Relaxed crystal structures

Cs2LiSbBr6 (Fm-3m), relaxed in r2SCAN+rVV10:
{"group": "Fm-3m", "cell": {"a": 10.985}, "sites": [["Cs", "8c", 0.25, 0.25, 0.25], ["Li", "4a", 0, 0, 0], ["Sb", "4b", 0.5, 0.5, 0.5], ["Br", "24e", 0.2463, 0, 0]]}

CsLiGa2Br6 (R3), relaxed in r2SCAN+rVV10:
{"group": "R3", "cell": {"a": 7.344, "c": 22.268}, "sites": [["Cs", "3a", 0, 0, 0.8], ["Li", "3a", 0, 0, -0.0076], ["Ga", "3a", 0, 0, 0.4531], ["Ga", "3a", 0, 0, 0.5611], ["Br", "9b", 0.2038, 0.3216, 0.0814], ["Br", "9b", 0.7032, 0.654, 0.9342]]}

LiGa2Br6Cl (P21), relaxed in r2SCAN+rVV10:
{"group": "P2_1", "cell": {"a": 6.633, "b": 10.917, "c": 9.796, "beta": 110.43}, "sites": [["Li", "2a", 0.2339, 0.25, 0.2167], ["Ga", "2a", 0.8116, 0.4576, 0.4043], ["Ga", "2a", 0.4136, 0.5555, 0.0056], ["Cl", "2a", 0.5728, 0.5958, 0.2542], ["Br", "2a", 0.2305, 0.3721, -0.0225], ["Br", "2a", 0.3206, 0.0429, 0.0949], ["Br", "2a", 0.7964, 0.2293, 0.0497], ["Br", "2a", 0.6378, 0.2738, 0.4044], ["Br", "2a", 0.1072, 0.4525, 0.3301], ["Br", "2a", 0.0923, 0.0594, 0.3758]]}

LiAl2Br6Cl (P21), relaxed in r2SCAN+rVV10:
{"group": "P2_1", "cell": {"a": 6.62, "b": 10.955, "c": 9.82, "beta": 110.61}, "sites": [["Li", "2a", 0.2283, 0.25, 0.2132], ["Al", "2a", 0.8086, 0.4596, 0.404], ["Al", "2a", 0.417, 0.5581, 0.012], ["Cl", "2a", 0.5759, 0.5947, 0.2548], ["Br", "2a", 0.2327, 0.3783, -0.0194], ["Br", "2a", 0.3213, 0.0466, 0.0884], ["Br", "2a", 0.7938, 0.2282, 0.0458], ["Br", "2a", 0.637, 0.2775, 0.3996], ["Br", "2a", 0.1048, 0.4503, 0.3352], ["Br", "2a", 0.1029, 0.0583, 0.3787]]}

LiGa2IBr6 (P21), relaxed in r2SCAN+rVV10:
{"group": "P2_1", "cell": {"a": 6.628, "b": 10.643, "c": 10.274, "beta": 110.58}, "sites": [["Li", "2a", 0.2356, 0.25, 0.2284], ["Ga", "2a", 0.8332, 0.4575, 0.4235], ["Ga", "2a", 0.4215, 0.5759, 0.0114], ["I", "2a", 0.6126, 0.6474, 0.2748], ["Br", "2a", 0.2389, 0.3898, 0.0058], ["Br", "2a", 0.3296, 0.05, 0.0976], ["Br", "2a", 0.805, 0.2468, 0.0672], ["Br", "2a", 0.6493, 0.268, 0.3967], ["Br", "2a", 0.1532, 0.4393, 0.3786], ["Br", "2a", 0.0886, 0.0341, 0.3531]]}

LiGa2IBr6 (C2), relaxed in r2SCAN+rVV10:
{"group": "C2", "cell": {"a": 8.075, "b": 10.99, "c": 9.125, "beta": 117.61}, "sites": [["I", "2a", 0, 0, 0], ["Li", "2b", 0, 0.1036, 0.5], ["Ga", "4c", 0.1206, 0.8519, 0.2587], ["Br", "4c", 0.8772, 0.7424, 0.2508], ["Br", "4c", 0.257, 0.987, 0.4816], ["Br", "4c", 0.354, 0.7346, 0.243]]}

LiGa2IBr6 (P1), relaxed in r2SCAN+rVV10:
{"group": "P1", "cell": {"a": 6.782, "b": 6.705, "c": 9.76, "alpha": 63.76, "beta": 113.59, "gamma": 81.21}, "sites": [["Li", "1a", 0.1036, 0.1036, 0.5], ["Ga", "1a", 1.0644, 0.8514, 0.2421], ["Ga", "1a", 0.8447, 1.0727, 0.7425], ["I", "1a", 0.7043, 1.1011, 0.2005], ["Br", "1a", 1.0947, 1.115, -0.0165], ["Br", "1a", 1.0725, 0.7432, 0.773], ["Br", "1a", 0.3803, 0.8032, 0.4885], ["Br", "1a", 0.7986, 0.4066, 0.4923], ["Br", "1a", 0.1007, 0.5064, 0.2356], ["Br", "1a", 0.5216, 0.0613, 0.7677]]}

CsLiZn2Br6 (I4/mcm), relaxed in r2SCAN+rVV10:
{"group": "I4/mcm", "cell": {"a": 8.277, "c": 20.99}, "sites": [["Cs", "4a", 0, 0, 0.25], ["Li", "4b", 0, 0.5, 0.25], ["Zn", "8g", 0, 0.5, 0.0854], ["Br", "8h", 0.1466, 0.6466, 0], ["Br", "16l", 0.8465, 0.3465, 0.1674]]}

CsLiZn2Br6 (I4/mcm), relaxed in r2SCAN+rVV10:
{"group": "I4/mcm", "cell": {"a": 8.547, "c": 18.955}, "sites": [["Cs", "4a", 0, 0, 0.25], ["Li", "4b", 0, 0.5, 0.25], ["Zn", "8g", 0, 0.5, 0.0834], ["Br", "8h", 0.1528, 0.6528, 0], ["Br", "16l", 0.3435, 0.8435, 0.1623]]}

CsLiHg2Br6 (I4/mcm), relaxed in r2SCAN+rVV10:
{"group": "I4/mcm", "cell": {"a": 8.522, "c": 20.658}, "sites": [["Cs", "4a", 0, 0, 0.25], ["Li", "4b", 0, 0.5, 0.25], ["Hg", "8g", 0, 0.5, 0.0862], ["Br", "8h", 0.1646, 0.6646, 0], ["Br", "16l", 0.336, 0.836, 0.1712]]}

CsLiHg2Br6 (P1), relaxed in r2SCAN+rVV10:
{"group": "P1", "cell": {"a": 7.106, "b": 6.867, "c": 6.948, "alpha": 100.16, "beta": 97.41, "gamma": 100.48}, "sites": [["Cs", "1a", 0, 0, 0], ["Li", "1a", 0.8194, 0.528, 0.3989], ["Hg", "1a", 0.4005, 0.7819, 0.4936], ["Hg", "1a", 0.5499, 0.3793, 0.8332], ["Br", "1a", 0.5569, 0.2671, 0.1735], ["Br", "1a", 0.1176, 0.5547, 0.2414], ["Br", "1a", 0.2597, 0.1353, 0.573], ["Br", "1a", 0.4443, 0.7427, 0.8766], ["Br", "1a", 0.8906, 0.443, 0.729], ["Br", "1a", 0.7569, 0.878, 0.4455]]}

RbLiHg2Br6 (P1), relaxed in r2SCAN+rVV10:
{"group": "P1", "cell": {"a": 7.319, "b": 6.324, "c": 7.196, "alpha": 93.7, "beta": 96.6, "gamma": 109.68}, "sites": [["Rb", "1a", 0, 0, 0], ["Li", "1a", 0.7984, 0.5036, 0.4184], ["Hg", "1a", 0.3951, 0.7678, 0.5055], ["Hg", "1a", 0.5638, 0.3488, 0.8728], ["Br", "1a", 0.4921, 0.2513, 0.2045], ["Br", "1a", 0.0953, 0.5532, 0.2571], ["Br", "1a", 0.261, 0.1276, 0.6118], ["Br", "1a", 0.4836, 0.7518, 0.8749], ["Br", "1a", 0.8992, 0.4456, 0.7532], ["Br", "1a", 0.7508, 0.879, 0.4214]]}

CsLiHg2Br6 (P32), relaxed in r2SCAN+rVV10:
{"group": "P3_2", "cell": {"a": 10.617, "c": 9.931}, "sites": [["Cs", "3a", 0.0076, 0.666, 0], ["Li", "3a", 0.2432, 0.8606, 0.5801], ["Hg", "3a", 0.8211, 0.7495, 0.584], ["Hg", "3a", 0.9747, 0.4627, 0.5584], ["Br", "3a", 0.2282, 0.8272, 0.3317], ["Br", "3a", 0.8108, 0.723, 0.3187], ["Br", "3a", 0.9235, 0.4078, 0.3074], ["Br", "3a", 0.7587, 0.4832, 0.68], ["Br", "3a", 0.2044, 0.633, 0.6944], ["Br", "3a", 0.0718, 0.9258, 0.6877]]}

CsLiHg2Br6 (C2/m), relaxed in r2SCAN+rVV10:
{"group": "C2/m", "cell": {"a": 16.885, "b": 4.044, "c": 9.224, "beta": 110.25}, "sites": [["Cs", "2a", 0, 0, 0], ["Li", "2c", 0, 0, 0.5], ["Hg", "4i", 0.7097, 0, 0.6795], ["Br", "4i", 0.5564, 0, 0.7159], ["Br", "4i", 0.1458, 0, 0.4471], ["Br", "4i", 0.2973, 0, 0.8688]]}

CsLiHg2Br6 (P-1), relaxed in r2SCAN+rVV10:
{"group": "P-1", "cell": {"a": 8.948, "b": 4.06, "c": 9.234, "alpha": 87.15, "beta": 109.46, "gamma": 74.86}, "sites": [["Cs", "1a", 0, 0, 0], ["Li", "1b", 0, 0, 0.5], ["Hg", "2i", 0.4108, 0.3101, 0.6808], ["Br", "2i", 0.1085, 0.4429, 0.7192], ["Br", "2i", 0.2872, 0.8258, 0.4505], ["Br", "2i", 0.5966, 0.7466, 0.867]]}
